Relaxed structures from a DFT study of a C dangling bond (backed by three Si) near the interface of SiO2 on 4H-SiC(11-20)

They can include metastable forms and reference structures, such as a clean host or a free molecule. Learned potentials proposed many of the starting structures, and made any amorphous part.

A reaction's end (C80H5O57Si106, net moment 1 μB), relaxed in r2SCAN:
248
Lattice="10.6618 0 0 0 10.0772 0 0.455 0.5969 26.1351" pbc="T T T"
C 8.092 2.119 0.52
Si 2.804 0.159 0.613
C 2.821 2.085 0.581
C 6.415 9.523 0.62
Si 8.113 0.219 0.713
Si 4.57 5.201 0.72
C 4.55 7.086 0.658
C 10.046 7.231 0.728
Si 6.34 7.63 0.66
Si 1.02 2.619 0.765
Si 6.32 2.732 0.765
C 6.334 4.604 0.811
Si 9.921 5.369 0.75
C 1.087 9.513 0.751
C 0.875 4.481 0.881
Si 1.175 7.664 0.876
Si 9.019 2.734 2.129
Si 0.125 0.167 2.222
Si 5.446 0.155 2.163
Si 3.694 2.674 2.182
C 3.689 4.557 2.239
C 7.269 7.112 2.217
Si 3.717 7.72 2.246
Si 9.044 7.774 2.228
C 3.673 9.623 2.191
C 9.011 9.66 2.225
C 0.114 2.049 2.264
C 5.458 2.043 2.255
C 9.03 4.626 2.254
Si 1.922 5.169 2.283
Si 7.248 5.23 2.3
C 1.981 7.037 2.366
Si 2.8 0.172 3.745
C 2.793 2.064 3.738
C 8.133 2.093 3.715
C 6.357 9.621 3.723
Si 8.128 0.199 3.756
Si 1.011 2.683 3.791
Si 6.351 2.687 3.779
C 1.019 4.565 3.819
C 6.352 4.577 3.808
Si 4.58 5.205 3.78
Si 9.913 5.217 3.796
C 4.611 7.104 3.772
C 9.915 7.119 3.777
Si 1.036 7.721 3.82
Si 6.379 7.737 3.762
C 1.028 9.61 3.762
Si 0.135 0.171 5.307
Si 5.465 0.171 5.284
C 0.129 2.062 5.324
C 5.465 2.064 5.313
Si 3.686 2.687 5.29
Si 9.018 2.697 5.288
C 3.691 4.577 5.316
C 9.021 4.584 5.324
Si 1.917 5.207 5.339
Si 7.245 5.212 5.332
C 1.924 7.102 5.345
C 7.254 7.109 5.306
Si 3.701 7.728 5.307
Si 9.025 7.737 5.312
C 3.69 9.617 5.29
C 9.015 9.629 5.297
Si 2.801 0.171 6.836
Si 8.13 0.176 6.839
C 2.798 2.066 6.833
C 8.129 2.071 6.835
C 4.587 7.104 6.84
C 9.916 7.11 6.85
Si 6.362 7.731 6.842
C 1.023 9.619 6.849
C 6.354 9.62 6.83
Si 1.02 2.689 6.862
Si 6.351 2.69 6.853
C 1.026 4.578 6.871
C 6.357 4.58 6.863
Si 4.582 5.209 6.853
Si 9.913 5.213 6.858
Si 1.031 7.731 6.867
C 5.462 2.066 8.393
C 10.791 2.069 8.406
Si 3.684 2.688 8.376
Si 9.016 2.693 8.384
C 3.693 4.577 8.39
C 9.025 4.582 8.39
Si 1.918 5.21 8.405
Si 7.249 5.212 8.395
C 1.922 7.106 8.399
C 7.253 7.107 8.379
Si 3.698 7.728 8.376
Si 9.028 7.733 8.386
C 3.687 9.616 8.377
C 9.017 9.622 8.38
Si 5.464 10.249 8.377
Si 10.794 10.252 8.391
C 2.791 2.061 9.906
C 8.124 2.068 9.925
Si 6.347 2.69 9.939
C 1.033 4.58 9.945
C 6.364 4.579 9.934
Si 4.588 5.206 9.928
Si 9.92 5.212 9.923
C 4.594 7.1 9.901
C 9.925 7.107 9.92
Si 1.035 7.733 9.933
Si 6.369 7.731 9.914
C 1.016 9.624 9.933
C 6.349 9.62 9.919
Si 2.795 10.245 9.919
Si 8.127 10.25 9.919
Si 1.017 2.692 9.952
Si 3.672 2.682 11.439
C 7.283 7.107 11.443
Si 3.708 7.715 11.432
C 5.449 2.069 11.484
C 10.777 2.083 11.516
Si 9.007 2.694 11.465
C 3.7 4.564 11.464
C 9.038 4.582 11.457
Si 1.934 5.212 11.481
Si 7.261 5.21 11.466
C 1.932 7.107 11.463
Si 9.054 7.738 11.46
C 3.681 9.606 11.459
C 9.01 9.625 11.457
Si 5.446 10.254 11.459
Si 10.786 10.261 11.479
C 2.74 2.037 12.92
C 4.653 7.038 12.904
C 8.089 2.05 12.998
Si 6.335 2.69 13.043
C 6.383 4.573 13.021
Si 4.601 5.161 13.008
Si 9.955 5.234 12.973
C 9.957 7.117 13.005
Si 1.077 7.746 13.016
Si 6.387 7.741 12.956
C 1.002 9.623 13.015
C 6.309 9.632 12.992
Si 2.769 10.235 12.996
Si 8.088 10.23 12.992
Si 1.022 2.727 13.069
C 1.086 4.624 13.054
Si 3.571 2.595 14.446
Si 8.977 2.734 14.448
Si 3.861 7.681 14.404
C 9.042 4.614 14.482
Si 7.293 5.302 14.498
C 2.078 7.208 14.537
C 7.266 7.162 14.501
Si 9.025 7.706 14.531
C 3.725 9.523 14.488
C 8.991 9.561 14.473
Si 10.701 10.22 14.52
C 5.36 2.04 14.572
C 10.722 2.039 14.596
C 3.729 4.5 14.594
Si 1.996 5.328 14.606
Si 5.453 10.221 14.588
H 8.499 9.937 15.377
H 2.871 2.082 15.639
O 4.763 7.259 15.739
O 0.964 5.055 15.833
O 3.064 9.476 15.816
O 6.204 9.462 15.843
O 5.472 2.694 15.887
O 6.444 5.005 15.861
Si 10.019 5.317 15.92
O 9.706 6.928 15.856
O 0.564 9.468 15.873
O 8.447 2.345 15.969
O 0.334 2.432 16.007
Si 4.995 4.288 15.993
Si 6.301 7.814 15.975
Si 1.786 8.406 15.967
Si 9.677 2.81 16.952
O 9.598 4.431 17.225
O 4.37 4.629 17.428
O 6.955 7.466 17.424
O 1.655 7.599 17.35
O 9.666 2.075 18.356
Si 7.177 8.1 18.913
Si 4.561 4.305 18.991
Si 1.725 7.791 18.95
O 8.608 8.872 18.968
O 5.868 9.024 19.141
O 3.288 8.089 19.218
O 3.903 2.888 19.309
O 6.13 4.268 19.354
O 0.618 8.904 19.359
O 3.816 10.482 19.595
O 1.421 6.457 19.827
Si 9.329 2.116 19.932
O 3.826 5.415 19.881
Si 4.422 9.036 19.852
Si 9.826 9.208 20.005
O 7.217 7.058 20.142
Si 3.296 1.746 20.242
O 7.779 2.436 20.203
O 1.69 1.893 20.266
O 9.698 0.66 20.474
O 10.2 3.211 20.739
Si 6.874 3.678 20.668
Si 2.509 5.701 20.773
Si 1.027 2.951 21.297
O 1.865 4.33 21.311
O 7.736 4.853 21.346
O 9.696 8.402 21.389
O 4.592 8.652 21.412
Si 7.175 6.342 21.593
O 3.7 1.783 21.803
O 5.791 3.244 21.762
O 3.018 6.605 22.025
O 5.654 6.356 22.157
Si 4.409 7.368 22.382
H 10.6 5.822 22.547
Si 4.968 2.219 22.68
O 8.098 6.998 22.747
O 1.042 2.332 22.802
Si 8.966 8.358 22.821
H 0.471 6.218 22.878
O 5.858 0.93 23.011
O 7.955 9.576 23.131
Si 7.161 0.661 23.926
O 8.046 2.023 23.926
O 4.414 7.89 23.907
O 4.478 2.934 24.03
O 10.012 3.751 24.048
O 10.118 8.309 23.962
Si 0.844 3.156 24.175
O 2.176 4.089 24.39
O 7.575 4.56 24.434
Si 8.618 3.294 24.746
Si 3.605 3.708 25.131
Si 3.958 8.343 25.376
Si 10.3 8.995 25.402
O 6.462 10.471 25.392
O 4.313 5.117 25.535
Si 7.761 5.798 25.496
O 7.445 7.423 25.463
O 0.973 9.958 25.523
O 3.865 9.983 25.476
O 9.148 10.129 25.525
O 0.753 2.447 25.634
H 6.002 2.891 25.736
O 9.374 5.658 25.658
O 2.472 7.726 25.7

A reaction's end (C80H5O57Si106, net moment 1 μB), relaxed in r2SCAN:
248
Lattice="10.6618 0 0 0 10.0772 0 0.455 0.5969 26.1351" pbc="T T T"
C 8.105 2.121 0.525
Si 2.808 0.165 0.621
C 2.827 2.087 0.587
C 6.421 9.526 0.618
Si 8.121 0.22 0.715
Si 4.575 5.197 0.72
C 4.555 7.086 0.66
C 10.053 7.23 0.741
Si 6.346 7.631 0.663
Si 1.023 2.643 0.77
Si 6.332 2.733 0.77
C 0.936 4.539 0.779
C 6.34 4.604 0.816
Si 9.924 5.361 0.783
C 1.089 9.522 0.757
Si 1.178 7.678 0.888
Si 9.024 2.738 2.138
Si 0.129 0.18 2.226
Si 5.451 0.158 2.164
Si 3.701 2.677 2.187
C 3.688 4.561 2.241
C 7.273 7.116 2.222
Si 9.05 7.779 2.235
C 3.678 9.625 2.196
C 9.017 9.666 2.23
C 5.465 2.046 2.26
C 0.123 2.064 2.263
C 9.031 4.629 2.268
Si 1.915 5.171 2.289
Si 7.252 5.231 2.308
Si 3.722 7.721 2.251
C 1.986 7.041 2.372
Si 2.805 0.175 3.75
C 2.798 2.067 3.742
C 8.138 2.096 3.722
C 6.361 9.623 3.727
Si 8.132 0.203 3.761
Si 1.016 2.688 3.796
Si 6.355 2.689 3.785
C 1.021 4.569 3.819
C 6.353 4.58 3.814
Si 4.582 5.207 3.783
Si 9.914 5.22 3.807
C 4.615 7.107 3.777
C 9.919 7.122 3.785
Si 1.04 7.727 3.825
Si 6.383 7.739 3.766
C 1.031 9.617 3.766
Si 0.138 0.175 5.312
Si 5.469 0.174 5.288
C 0.133 2.066 5.328
C 5.468 2.067 5.318
Si 3.689 2.69 5.295
Si 9.021 2.7 5.295
C 3.692 4.58 5.32
C 9.023 4.587 5.333
Si 1.917 5.21 5.341
Si 7.247 5.215 5.338
C 7.257 7.111 5.312
Si 3.704 7.731 5.311
Si 9.028 7.741 5.319
C 3.693 9.62 5.295
C 9.018 9.632 5.302
C 1.926 7.105 5.35
Si 2.804 0.173 6.841
Si 8.133 0.179 6.844
C 2.801 2.068 6.837
C 8.132 2.073 6.84
C 4.59 7.107 6.846
Si 6.364 7.734 6.847
C 6.356 9.622 6.835
Si 1.023 2.692 6.867
Si 6.354 2.693 6.859
C 1.028 4.581 6.875
C 6.358 4.582 6.869
Si 4.584 5.212 6.858
Si 9.915 5.216 6.865
C 9.919 7.113 6.857
Si 1.034 7.733 6.873
C 1.026 9.622 6.854
C 5.465 2.069 8.398
C 10.794 2.071 8.41
Si 3.687 2.69 8.381
Si 9.018 2.696 8.39
C 3.695 4.579 8.395
C 9.027 4.584 8.397
Si 1.92 5.212 8.409
Si 7.251 5.214 8.401
C 1.924 7.109 8.404
C 7.255 7.109 8.385
Si 3.7 7.73 8.382
Si 9.03 7.735 8.392
C 3.69 9.618 8.382
C 9.019 9.624 8.385
Si 5.466 10.251 8.382
Si 10.796 10.254 8.396
C 2.794 2.063 9.911
C 8.126 2.071 9.93
Si 6.35 2.692 9.944
C 1.035 4.582 9.95
C 6.365 4.581 9.94
Si 4.589 5.208 9.933
Si 9.922 5.214 9.929
C 4.596 7.102 9.907
C 9.927 7.109 9.927
Si 1.037 7.735 9.939
Si 6.371 7.733 9.92
C 1.018 9.626 9.939
C 6.351 9.622 9.925
Si 2.797 10.247 9.924
Si 8.129 10.252 9.925
Si 1.019 2.694 9.957
Si 3.674 2.684 11.444
C 7.285 7.109 11.449
Si 3.709 7.717 11.438
C 5.451 2.071 11.49
C 10.779 2.085 11.52
Si 9.009 2.696 11.47
C 3.702 4.566 11.47
C 9.04 4.584 11.463
Si 1.935 5.214 11.486
Si 7.262 5.212 11.472
C 1.934 7.108 11.468
Si 9.056 7.74 11.467
C 3.683 9.607 11.464
C 9.012 9.627 11.462
Si 5.448 10.256 11.465
Si 10.788 10.262 11.484
C 2.742 2.039 12.925
C 4.654 7.04 12.91
C 8.09 2.052 13.003
Si 6.336 2.692 13.048
C 6.384 4.574 13.028
Si 4.603 5.163 13.015
Si 9.956 5.235 12.98
C 9.959 7.118 13.012
Si 1.078 7.747 13.022
Si 6.389 7.743 12.962
C 1.004 9.624 13.021
C 6.311 9.634 12.998
Si 2.771 10.236 13.001
Si 8.089 10.232 12.997
Si 1.024 2.729 13.073
C 1.087 4.626 13.06
Si 3.862 7.683 14.411
Si 3.573 2.597 14.452
Si 8.979 2.735 14.452
C 9.043 4.614 14.488
Si 7.293 5.303 14.506
C 2.079 7.209 14.543
C 7.267 7.163 14.509
Si 9.026 7.706 14.538
C 3.726 9.524 14.494
C 8.993 9.562 14.479
Si 10.703 10.221 14.525
C 5.362 2.042 14.578
C 10.724 2.04 14.599
C 3.73 4.501 14.601
Si 1.997 5.329 14.612
Si 5.455 10.223 14.594
H 8.5 9.939 15.383
H 2.873 2.083 15.644
O 4.764 7.261 15.746
O 0.965 5.057 15.839
O 3.065 9.478 15.822
O 6.205 9.464 15.85
O 5.473 2.696 15.893
O 6.443 5.008 15.87
Si 10.02 5.316 15.928
O 9.707 6.927 15.864
O 0.566 9.469 15.878
O 8.449 2.344 15.972
O 0.337 2.433 16.009
Si 4.994 4.289 16.001
Si 6.302 7.816 15.983
Si 1.788 8.407 15.973
Si 9.68 2.807 16.955
O 9.601 4.427 17.232
O 4.364 4.625 17.437
O 6.953 7.472 17.434
O 1.659 7.6 17.357
O 9.671 2.062 18.353
Si 7.181 8.104 18.922
Si 4.561 4.297 18.999
Si 1.735 7.792 18.957
O 8.619 8.864 18.976
O 3.306 8.067 19.219
O 5.875 9.036 19.151
O 3.946 2.86 19.313
O 6.132 4.293 19.358
O 0.635 8.914 19.363
O 3.786 10.461 19.613
O 1.418 6.466 19.842
Si 9.323 2.109 19.927
O 3.8 5.38 19.899
Si 4.426 9.028 19.859
Si 9.839 9.204 20.009
O 7.773 2.438 20.185
O 7.215 7.064 20.153
Si 3.304 1.743 20.254
O 1.703 1.926 20.263
O 9.694 0.656 20.478
O 10.189 3.207 20.733
Si 6.879 3.684 20.661
Si 2.495 5.701 20.794
Si 1.011 2.956 21.303
O 7.744 4.852 21.347
O 1.819 4.353 21.355
O 9.724 8.393 21.393
O 4.601 8.644 21.418
Si 7.184 6.34 21.6
O 3.711 1.779 21.816
O 5.797 3.242 21.755
O 3.024 6.604 22.038
O 5.665 6.354 22.171
Si 4.417 7.365 22.392
Si 4.997 2.205 22.676
H 10.829 5.984 22.724
O 8.113 6.996 22.749
O 1.02 2.303 22.794
Si 8.99 8.35 22.824
O 5.899 0.92 22.989
O 7.992 9.577 23.134
Si 7.192 0.661 23.924
O 8.074 2.027 23.93
O 4.421 7.895 23.914
O 4.539 2.902 24.047
O 10.137 8.289 23.971
O 10.041 3.767 24.054
Si 0.862 3.136 24.168
O 2.227 4.027 24.342
O 7.594 4.564 24.438
Si 8.642 3.302 24.75
Si 3.641 3.673 25.126
Si 3.968 8.356 25.382
Si 10.307 8.987 25.41
O 6.477 10.472 25.384
O 4.321 5.102 25.533
Si 7.772 5.799 25.505
O 7.453 7.424 25.468
O 0.974 9.961 25.53
O 3.876 9.996 25.482
O 9.154 10.122 25.529
O 0.765 2.456 25.64
H 6.018 2.888 25.743
O 9.382 5.657 25.68
O 2.479 7.748 25.705
H 1.918 5.533 26.044

A reaction's end (C80H5O57Si106, net moment 1 μB), relaxed in HSE06:
248
Lattice="10.6618 0 0 0 10.0772 0 0.455 0.5969 26.1351" pbc="T T T"
C 8.093 2.112 0.548
Si 2.8 0.146 0.633
C 2.825 2.073 0.598
C 6.411 9.516 0.633
Si 8.111 0.21 0.739
Si 4.57 5.192 0.746
C 4.548 7.076 0.673
C 10.047 7.223 0.749
Si 6.339 7.618 0.682
Si 1.024 2.609 0.781
Si 6.322 2.725 0.79
C 6.334 4.595 0.842
Si 9.921 5.362 0.781
C 1.079 9.505 0.763
C 0.875 4.471 0.906
Si 1.175 7.657 0.899
Si 9.019 2.725 2.15
Si 5.447 0.144 2.177
Si 0.125 0.157 2.237
Si 3.694 2.662 2.198
C 7.27 7.104 2.236
Si 9.045 7.766 2.246
C 3.672 9.613 2.206
C 9.012 9.651 2.245
C 0.114 2.039 2.277
C 5.457 2.032 2.273
C 3.689 4.546 2.259
C 9.03 4.618 2.278
Si 1.924 5.16 2.304
Si 7.25 5.222 2.325
Si 3.718 7.711 2.26
C 1.984 7.027 2.384
C 2.791 2.054 3.749
C 8.132 2.085 3.729
C 6.357 9.612 3.736
Si 2.8 0.163 3.757
Si 8.127 0.191 3.771
Si 1.011 2.674 3.803
Si 6.35 2.678 3.793
C 1.02 4.556 3.835
C 6.351 4.568 3.826
Si 4.581 5.196 3.795
Si 9.915 5.209 3.813
C 4.614 7.096 3.783
C 9.918 7.11 3.791
Si 1.038 7.713 3.834
Si 6.38 7.729 3.776
C 1.029 9.602 3.774
Si 0.134 0.163 5.315
Si 5.465 0.163 5.292
C 0.128 2.054 5.333
C 5.463 2.056 5.323
Si 3.685 2.679 5.299
Si 9.018 2.689 5.298
C 3.691 4.569 5.326
C 9.022 4.577 5.336
Si 7.247 5.204 5.344
C 7.257 7.1 5.316
Si 3.702 7.72 5.315
Si 9.027 7.73 5.322
C 3.69 9.609 5.298
C 9.015 9.621 5.307
Si 1.918 5.199 5.35
C 1.926 7.094 5.355
Si 2.8 0.164 6.84
Si 8.129 0.169 6.844
C 2.796 2.058 6.837
C 8.127 2.063 6.84
C 4.59 7.097 6.845
Si 6.363 7.724 6.847
C 6.354 9.612 6.835
Si 1.019 2.682 6.867
Si 6.351 2.683 6.859
C 1.026 4.57 6.878
C 6.357 4.572 6.871
Si 4.584 5.202 6.859
Si 9.915 5.206 6.865
C 9.919 7.102 6.856
Si 1.033 7.724 6.874
C 1.023 9.612 6.854
C 5.46 2.06 8.395
C 10.79 2.062 8.407
Si 3.683 2.682 8.376
Si 9.015 2.687 8.386
C 3.694 4.571 8.392
C 9.025 4.575 8.393
Si 1.92 5.204 8.407
Si 7.251 5.206 8.398
C 1.925 7.099 8.401
C 7.256 7.1 8.38
Si 3.7 7.721 8.377
Si 9.029 7.727 8.388
C 3.688 9.61 8.377
C 9.017 9.615 8.38
Si 5.463 10.243 8.377
Si 10.793 10.246 8.392
C 2.789 2.055 9.902
C 8.122 2.063 9.922
Si 6.347 2.684 9.936
C 1.033 4.574 9.943
C 6.364 4.573 9.933
Si 4.589 5.201 9.925
Si 9.921 5.207 9.921
C 4.597 7.094 9.898
C 9.928 7.101 9.918
Si 1.037 7.727 9.931
Si 6.371 7.725 9.912
C 1.017 9.619 9.93
C 6.35 9.615 9.915
Si 2.794 10.24 9.915
Si 8.126 10.245 9.916
Si 1.016 2.686 9.95
Si 3.671 2.678 11.431
C 7.287 7.102 11.437
Si 3.709 7.711 11.425
C 9.011 9.62 11.448
Si 5.446 10.249 11.45
C 5.447 2.064 11.476
C 10.775 2.078 11.509
Si 9.006 2.689 11.459
C 3.701 4.56 11.458
C 9.039 4.577 11.451
Si 1.935 5.208 11.475
Si 7.262 5.206 11.46
C 1.935 7.102 11.457
Si 9.056 7.734 11.454
C 3.682 9.601 11.451
Si 10.786 10.257 11.47
C 2.737 2.033 12.908
C 4.657 7.034 12.892
Si 6.389 7.739 12.945
C 8.087 2.046 12.989
Si 6.333 2.685 13.031
C 1.087 4.62 13.044
C 6.384 4.568 13.011
Si 4.604 5.157 12.999
Si 9.957 5.23 12.961
C 9.961 7.112 12.994
Si 1.08 7.743 13.006
C 1.003 9.619 13.003
C 6.309 9.629 12.98
Si 2.769 10.231 12.984
Si 8.087 10.226 12.979
Si 1.02 2.722 13.059
Si 3.573 2.595 14.427
Si 8.981 2.732 14.434
Si 3.866 7.683 14.389
C 9.042 4.612 14.467
Si 7.292 5.302 14.484
C 2.083 7.208 14.525
C 7.268 7.161 14.49
Si 9.027 7.702 14.514
C 3.719 9.524 14.479
C 8.992 9.558 14.457
Si 10.7 10.219 14.502
C 5.361 2.041 14.557
C 10.725 2.04 14.588
C 3.731 4.497 14.58
Si 1.999 5.328 14.589
Si 5.449 10.221 14.569
H 8.499 9.933 15.361
H 2.881 2.085 15.627
O 4.766 7.268 15.723
O 6.44 5.008 15.844
O 0.966 5.062 15.814
O 9.706 6.925 15.836
O 0.566 9.466 15.85
O 3.062 9.48 15.786
O 6.206 9.466 15.82
O 5.48 2.691 15.852
Si 10.023 5.319 15.899
O 8.46 2.347 15.958
O 0.337 2.439 15.975
Si 4.999 4.279 15.975
Si 6.301 7.822 15.96
Si 1.789 8.412 15.951
Si 9.69 2.819 16.931
O 9.608 4.437 17.203
O 1.665 7.625 17.344
O 4.378 4.604 17.413
O 6.948 7.489 17.414
O 9.69 2.097 18.339
Si 1.707 7.809 18.944
Si 7.162 8.106 18.908
Si 4.551 4.31 18.981
O 8.585 8.885 18.979
O 5.847 9.014 19.148
O 3.259 8.123 19.239
O 3.892 2.902 19.319
O 0.588 8.905 19.346
O 6.112 4.281 19.365
O 3.833 10.506 19.609
O 3.804 5.431 19.843
O 1.409 6.471 19.813
Si 9.338 2.139 19.91
Si 4.408 9.05 19.866
Si 9.808 9.225 20.004
O 7.212 7.058 20.128
O 7.792 2.474 20.169
Si 3.303 1.761 20.261
O 1.7 1.898 20.292
O 9.687 0.681 20.449
O 10.209 3.221 20.73
Si 6.875 3.693 20.664
Si 2.501 5.716 20.751
Si 1.03 2.969 21.302
O 1.861 4.349 21.298
O 7.725 4.873 21.346
O 9.694 8.447 21.404
O 4.573 8.67 21.426
Si 7.169 6.362 21.585
O 3.716 1.801 21.817
O 5.819 3.233 21.77
O 3.017 6.611 22.004
O 5.651 6.386 22.152
Si 4.396 7.38 22.384
H 10.605 5.843 22.562
Si 4.983 2.23 22.696
O 8.094 7.023 22.731
O 1.041 2.366 22.81
Si 8.964 8.377 22.832
H 0.482 6.245 22.877
O 5.865 0.944 23.049
O 7.954 9.587 23.162
O 4.385 7.881 23.916
Si 7.166 0.668 23.961
O 8.056 2.022 23.968
O 4.487 2.951 24.04
O 10.11 8.314 23.978
O 10.015 3.753 24.084
Si 0.847 3.165 24.196
O 2.181 4.087 24.422
O 7.58 4.553 24.472
Si 8.626 3.293 24.785
Si 3.611 3.702 25.152
Si 3.95 8.332 25.392
Si 10.297 8.988 25.424
O 6.47 10.471 25.424
Si 7.762 5.787 25.534
O 7.443 7.406 25.491
O 3.862 9.969 25.499
O 0.762 2.443 25.647
O 4.317 5.107 25.566
O 0.967 9.949 25.556
O 9.145 10.119 25.554
O 9.372 5.645 25.694
O 2.467 7.721 25.723
H 6.004 2.892 25.757

A reaction's end (C80H5O57Si106, net moment 1 μB), relaxed in HSE06:
248
Lattice="10.6618 0 0 0 10.0772 0 0.455 0.5969 26.1351" pbc="T T T"
Si 2.801 0.152 0.639
C 2.828 2.076 0.602
C 8.102 2.114 0.551
C 6.415 9.518 0.63
Si 8.116 0.211 0.74
Si 4.572 5.188 0.744
C 4.55 7.076 0.673
Si 6.343 7.619 0.683
Si 1.025 2.635 0.785
Si 6.33 2.726 0.792
C 0.935 4.531 0.799
C 6.336 4.596 0.845
Si 9.923 5.352 0.809
C 10.05 7.222 0.758
C 1.079 9.513 0.767
Si 1.175 7.67 0.908
Si 5.449 0.146 2.176
Si 0.128 0.17 2.239
Si 3.698 2.665 2.2
Si 9.021 2.727 2.155
C 7.273 7.106 2.238
C 3.675 9.615 2.209
C 9.016 9.657 2.248
C 5.461 2.034 2.275
C 0.12 2.054 2.275
C 3.686 4.55 2.259
C 9.029 4.619 2.288
Si 1.913 5.16 2.306
Si 7.252 5.223 2.33
Si 3.72 7.711 2.263
Si 9.048 7.771 2.251
C 1.986 7.03 2.388
C 8.134 2.087 3.734
C 6.358 9.614 3.737
Si 2.802 0.165 3.76
Si 8.128 0.194 3.774
C 2.794 2.057 3.752
Si 1.014 2.678 3.806
Si 6.352 2.68 3.796
C 1.019 4.559 3.833
C 6.351 4.57 3.829
Si 4.58 5.198 3.796
Si 9.914 5.212 3.822
C 4.615 7.097 3.786
C 9.919 7.113 3.796
Si 1.038 7.718 3.837
Si 6.382 7.731 3.778
C 1.029 9.607 3.776
Si 0.135 0.166 5.318
Si 5.466 0.165 5.294
C 0.129 2.057 5.335
C 5.464 2.058 5.326
Si 3.686 2.681 5.301
Si 9.018 2.691 5.302
C 3.69 4.571 5.328
C 9.021 4.579 5.342
Si 1.917 5.201 5.35
Si 7.246 5.206 5.348
C 7.258 7.102 5.32
Si 3.703 7.722 5.317
Si 9.027 7.732 5.327
C 3.691 9.611 5.301
C 9.016 9.623 5.31
C 1.926 7.097 5.358
Si 2.801 0.166 6.843
Si 8.13 0.171 6.848
C 2.797 2.06 6.84
C 8.127 2.065 6.844
C 4.59 7.098 6.848
C 6.354 9.614 6.838
Si 1.02 2.684 6.87
Si 6.351 2.685 6.862
C 1.026 4.573 6.88
C 6.356 4.574 6.875
Si 4.583 5.204 6.862
Si 9.915 5.208 6.87
C 9.919 7.104 6.86
Si 1.033 7.725 6.877
Si 6.363 7.726 6.85
C 1.024 9.614 6.856
C 5.461 2.061 8.398
C 10.79 2.064 8.41
Si 3.684 2.683 8.379
Si 9.016 2.688 8.389
C 3.694 4.572 8.395
C 9.025 4.577 8.397
Si 1.92 5.205 8.409
Si 7.25 5.207 8.402
C 1.925 7.101 8.404
C 7.256 7.102 8.384
Si 3.7 7.723 8.38
Si 9.029 7.728 8.392
C 3.688 9.611 8.38
C 9.018 9.617 8.384
Si 5.463 10.244 8.381
Si 10.794 10.248 8.395
C 2.789 2.056 9.905
C 8.122 2.064 9.926
Si 6.347 2.686 9.94
C 1.033 4.575 9.946
C 6.364 4.574 9.937
Si 4.589 5.202 9.929
Si 9.921 5.208 9.925
C 4.597 7.096 9.902
C 9.928 7.103 9.922
Si 1.037 7.728 9.935
Si 6.371 7.726 9.916
C 1.017 9.62 9.933
C 6.35 9.616 9.919
Si 2.794 10.241 9.919
Si 8.126 10.246 9.919
Si 1.016 2.688 9.953
Si 3.671 2.678 11.434
C 7.286 7.103 11.441
Si 3.709 7.712 11.429
C 5.447 2.065 11.48
C 10.775 2.079 11.512
Si 9.005 2.69 11.462
C 3.701 4.561 11.461
C 9.039 4.578 11.455
Si 1.935 5.209 11.478
Si 7.262 5.206 11.465
C 1.935 7.102 11.461
Si 9.056 7.734 11.458
C 3.682 9.602 11.454
C 9.011 9.621 11.452
Si 5.446 10.25 11.453
Si 10.786 10.257 11.474
C 2.737 2.033 12.911
C 4.656 7.035 12.897
C 8.087 2.046 12.992
Si 6.333 2.685 13.034
C 1.086 4.621 13.048
C 6.383 4.569 13.016
Si 4.603 5.158 13.003
Si 9.956 5.231 12.966
C 9.961 7.113 12.998
Si 1.08 7.744 13.01
Si 6.389 7.739 12.95
C 1.003 9.62 13.006
C 6.308 9.629 12.984
Si 2.769 10.231 12.987
Si 8.087 10.226 12.983
Si 1.02 2.723 13.062
Si 3.573 2.595 14.431
Si 8.981 2.732 14.437
Si 3.865 7.683 14.393
C 9.041 4.612 14.472
Si 7.291 5.302 14.49
C 2.083 7.208 14.529
C 7.267 7.162 14.495
Si 9.027 7.702 14.52
C 3.719 9.525 14.483
C 8.992 9.558 14.461
Si 10.7 10.218 14.505
C 5.36 2.042 14.561
C 10.725 2.039 14.59
C 3.73 4.498 14.584
Si 1.998 5.328 14.593
Si 5.449 10.222 14.573
H 8.498 9.934 15.365
H 2.881 2.085 15.63
O 4.766 7.269 15.728
O 6.437 5.009 15.85
O 0.966 5.062 15.819
O 9.705 6.924 15.842
O 3.062 9.481 15.79
O 6.205 9.467 15.824
O 5.48 2.692 15.856
Si 10.022 5.318 15.904
O 0.566 9.465 15.854
O 8.46 2.345 15.959
O 0.338 2.439 15.976
Si 4.997 4.279 15.98
Si 6.301 7.823 15.966
Si 1.789 8.411 15.956
Si 9.691 2.816 16.932
O 9.609 4.433 17.207
O 1.667 7.624 17.349
O 4.372 4.599 17.419
O 6.946 7.493 17.421
O 9.694 2.085 18.335
Si 1.717 7.808 18.949
Si 7.165 8.109 18.916
Si 4.552 4.301 18.986
O 8.596 8.874 18.985
O 3.277 8.099 19.238
O 5.854 9.025 19.156
O 3.931 2.875 19.322
O 0.604 8.913 19.35
O 6.114 4.302 19.367
O 3.803 10.485 19.623
O 1.406 6.478 19.828
Si 9.332 2.132 19.904
O 3.781 5.399 19.858
Si 4.412 9.041 19.87
Si 9.82 9.22 20.007
O 7.208 7.062 20.137
O 7.787 2.474 20.152
Si 3.309 1.757 20.27
O 1.71 1.927 20.288
O 9.683 0.676 20.452
O 10.199 3.216 20.724
Si 6.879 3.697 20.657
Si 2.49 5.715 20.77
Si 1.015 2.972 21.306
O 1.821 4.368 21.337
O 7.731 4.87 21.346
O 9.72 8.438 21.407
O 4.582 8.662 21.429
Si 7.177 6.359 21.591
O 3.725 1.795 21.826
O 5.824 3.23 21.761
O 3.025 6.608 22.015
O 5.661 6.382 22.166
Si 4.405 7.376 22.392
Si 5.007 2.216 22.691
O 8.109 7.02 22.731
O 1.019 2.335 22.801
H 10.92 6.042 22.811
Si 8.984 8.37 22.834
O 5.899 0.933 23.027
O 7.984 9.587 23.162
O 4.391 7.886 23.921
Si 7.191 0.667 23.958
O 8.078 2.025 23.971
O 10.124 8.297 23.986
O 4.541 2.922 24.053
O 10.039 3.763 24.087
Si 0.862 3.142 24.187
O 2.226 4.028 24.372
O 7.596 4.556 24.474
Si 8.645 3.3 24.787
Si 3.642 3.669 25.146
Si 3.958 8.345 25.396
Si 10.3 8.982 25.43
O 6.482 10.471 25.416
Si 7.771 5.787 25.541
O 7.449 7.406 25.494
O 3.87 9.981 25.503
O 4.321 5.093 25.562
O 0.965 9.953 25.561
O 9.148 10.113 25.556
O 0.772 2.451 25.652
O 9.379 5.643 25.712
O 2.471 7.741 25.726
H 6.015 2.888 25.76
H 1.915 5.527 26.064
